Relaxed structures from a DFT study of these cases:
- interstitial H in Nb2N (P-31m)
- a neutral N vacancy in Nb2N (P-31m); the lowest of the inequivalent N sites
- H trapped at a vacancy of N in Nb2N (P-31m); the lowest of the inequivalent N sites
- a neutral Nb vacancy in Nb2N (P-31m)
- H trapped at a vacancy of Nb in Nb2N (P-31m)
- H migration by the interstitial mechanism in Nb2N (P-31m)

They can include metastable forms, forms that only their symmetry keeps from distorting, and reference structures, such as a clean host or a free molecule. Many lattices were held, and may come from another functional. Learned potentials proposed many of the starting structures, and made any amorphous part.

A supercell (1 H, 36 N and 71 Nb atoms), relaxed in r2SCAN:
108
Lattice="-10.6757 0 -5.0044 -5.3379 9.2455 5.0044 5.3379 9.2455 -5.0044" pbc="T T T"
Nb -6.234 7.697 -8.77
Nb -3.565 9.212 -8.782
Nb -6.222 10.798 -8.768
N -5.343 6.162 -7.504
N -2.674 7.697 -7.498
N -2.703 10.775 -7.508
Nb -1.828 9.279 -6.265
Nb -4.43 10.791 -6.254
Nb -7.117 6.164 -6.235
Nb -4.459 7.694 -6.239
Nb -7.117 9.245 -6.247
Nb -7.11 12.319 -6.243
N -7.999 4.61 -4.998
N -10.675 9.244 -5.002
N -5.345 9.244 -5
N -0.011 9.266 -5.04
N -8.011 13.869 -5.009
H -1.606 12.028 -4.705
Nb -8.875 3.027 -3.763
Nb -3.526 3.071 -3.778
Nb -11.551 4.623 -3.756
Nb -6.191 4.577 -3.763
Nb -0.88 4.625 -3.766
Nb -8.887 6.148 -3.752
Nb -3.571 6.165 -3.764
Nb 1.775 6.172 -3.772
Nb -11.572 7.695 -3.769
Nb -6.235 7.692 -3.756
Nb -0.901 7.689 -3.782
Nb -8.885 9.246 -3.769
Nb -3.557 9.243 -3.773
Nb 1.798 9.247 -3.782
Nb -11.568 10.791 -3.77
Nb -6.224 10.792 -3.767
Nb -8.899 12.328 -3.766
Nb -3.515 12.323 -3.826
Nb 1.78 12.324 -3.773
Nb -0.909 13.829 -3.827
Nb -11.565 13.873 -3.765
Nb -6.218 13.873 -3.773
Nb -8.902 15.412 -3.764
Nb -3.583 15.452 -3.753
Nb -6.239 16.962 -3.764
Nb -6.239 1.561 -3.674
Nb -0.833 10.688 -3.679
N -2.66 1.542 -2.494
N -10.66 3.091 -2.494
N -5.311 3.106 -2.504
N 0.004 3.085 -2.5
N -10.674 6.167 -2.498
N -5.354 6.155 -2.494
N 0.005 6.164 -2.5
N -8.01 7.705 -2.498
N -2.671 7.701 -2.505
N 2.666 7.701 -2.501
N -8.013 10.792 -2.501
N -2.675 10.791 -2.508
N 2.672 10.786 -2.505
N -10.675 12.329 -2.508
N -5.302 12.334 -2.536
N -0.001 12.335 -2.508
N -5.349 15.421 -2.496
Nb -4.453 1.601 -1.261
Nb -7.102 12.332 -1.257
Nb -4.446 13.868 -1.254
Nb -1.78 15.408 -1.253
Nb -1.765 3.086 -1.234
Nb -9.771 4.623 -1.226
Nb -4.461 4.609 -1.249
Nb 0.889 4.623 -1.23
Nb -7.126 6.149 -1.227
Nb -12.454 6.172 -1.239
Nb -1.779 6.163 -1.243
Nb -9.789 7.711 -1.236
Nb -4.445 7.694 -1.238
Nb 0.891 7.703 -1.243
Nb -7.125 9.249 -1.239
Nb -1.783 9.241 -1.246
Nb -12.471 9.256 -1.218
Nb -9.786 10.806 -1.219
Nb -4.445 10.788 -1.248
Nb 0.895 10.787 -1.246
Nb -12.451 12.321 -1.248
Nb -1.775 12.319 -1.228
Nb -9.786 13.868 -1.239
Nb 0.886 13.866 -1.248
Nb -7.112 15.417 -1.238
Nb -4.462 16.975 -1.241
N -2.664 4.628 0.004
N -8.054 4.705 0.023
N -5.336 9.25 -0.004
N -10.691 9.271 0.014
N -7.997 13.869 -0.006
N -2.67 13.87 -0.004
N -0.006 18.483 -0.006
Nb -3.566 6.163 1.238
Nb -6.236 7.699 1.232
Nb -3.558 9.248 1.239
Nb -8.9 9.262 1.241
Nb -6.227 10.792 1.241
Nb -3.563 12.329 1.24
N -5.361 6.136 2.469
N -8.012 7.721 2.508
N -2.67 7.713 2.504
N -2.671 10.787 2.497
Nb -4.46 7.694 3.748
Nb -7.127 9.245 3.767
Nb -4.448 10.786 3.765

A supercell (1 H, 36 N and 71 Nb atoms), relaxed in r2SCAN:
108
Lattice="-10.6757 0 -5.0044 -5.3379 9.2455 5.0044 5.3379 9.2455 -5.0044" pbc="T T T"
Nb -6.236 7.702 -8.772
Nb -3.564 9.219 -8.787
Nb -6.221 10.798 -8.768
N -5.34 6.165 -7.507
N -2.671 7.701 -7.501
N -7.998 10.792 -7.507
N -2.701 10.765 -7.519
Nb -7.11 9.249 -6.252
Nb -1.828 9.294 -6.264
Nb -7.111 6.17 -6.241
Nb -4.452 7.698 -6.24
Nb -4.422 10.796 -6.244
Nb -7.1 12.325 -6.238
N -8 4.61 -5.031
N -10.673 9.241 -5.001
N -5.343 9.242 -5.001
N -0.029 9.296 -5.022
N -8.006 13.869 -5.005
N -2.687 13.898 -4.953
Nb -8.87 3.026 -3.768
Nb -3.534 3.073 -3.782
Nb -11.546 4.621 -3.766
Nb -6.192 4.572 -3.768
Nb -0.884 4.629 -3.767
Nb -8.883 6.139 -3.76
Nb -3.573 6.164 -3.764
Nb 1.772 6.176 -3.772
Nb -11.563 7.693 -3.762
Nb -6.236 7.687 -3.766
Nb -0.902 7.707 -3.775
Nb -8.888 9.238 -3.763
Nb -3.557 9.244 -3.765
Nb 1.784 9.257 -3.775
Nb -11.567 10.789 -3.77
Nb -6.232 10.78 -3.764
Nb -8.898 12.325 -3.766
Nb -3.529 12.316 -3.829
Nb 1.779 12.325 -3.765
Nb -0.895 13.837 -3.829
Nb -11.566 13.872 -3.763
Nb -6.216 13.866 -3.762
Nb -8.901 15.413 -3.766
Nb -6.239 16.956 -3.763
Nb -6.236 1.555 -3.691
Nb -0.867 10.747 -3.666
Nb -3.578 15.443 -3.744
N -2.665 1.541 -2.497
N -10.657 3.09 -2.496
N -5.304 3.099 -2.514
N -0.001 3.084 -2.502
H -8 4.61 -2.516
N -10.669 6.161 -2.498
N -5.355 6.151 -2.496
N 0.001 6.167 -2.504
N -13.34 7.711 -2.498
N -8.008 7.696 -2.498
N -2.679 7.699 -2.502
N 2.665 7.706 -2.504
N -8.014 10.785 -2.498
N -2.677 10.784 -2.494
N -10.673 12.327 -2.507
N -5.311 12.328 -2.526
N 0.005 12.333 -2.494
N -5.345 15.423 -2.491
N -0.015 15.386 -2.526
N -2.677 16.963 -2.491
Nb -4.466 1.608 -1.26
Nb -7.106 12.326 -1.253
Nb -1.772 3.082 -1.235
Nb -9.754 4.615 -1.221
Nb -4.471 4.605 -1.239
Nb 0.882 4.621 -1.236
Nb -7.128 6.131 -1.221
Nb -12.446 6.165 -1.238
Nb -1.786 6.159 -1.248
Nb -9.783 7.7 -1.227
Nb -4.456 7.688 -1.234
Nb 0.894 7.696 -1.241
Nb -7.123 9.238 -1.238
Nb -1.779 9.231 -1.238
Nb -12.467 9.251 -1.222
Nb -9.785 10.8 -1.222
Nb -4.443 10.787 -1.247
Nb 0.901 10.779 -1.238
Nb -12.45 12.318 -1.25
Nb -1.775 12.32 -1.23
Nb -9.78 13.87 -1.245
Nb -4.448 13.868 -1.249
Nb 0.887 13.863 -1.247
Nb -7.107 15.424 -1.235
Nb -1.78 15.409 -1.248
Nb -4.468 16.984 -1.233
N -2.664 4.626 0.004
N -5.339 9.246 -0.001
N -10.686 9.264 0.01
N -7.998 13.872 -0.008
N -2.671 13.871 -0.001
Nb -3.552 6.164 1.241
Nb -6.231 7.694 1.243
Nb -3.556 9.246 1.238
Nb -8.896 9.259 1.242
Nb -6.229 10.793 1.239
Nb -3.562 12.33 1.242
N -2.67 10.784 2.497
Nb -4.453 7.694 3.752
Nb -7.135 9.244 3.77
Nb -4.453 10.782 3.76
N -5.346 9.239 4.996
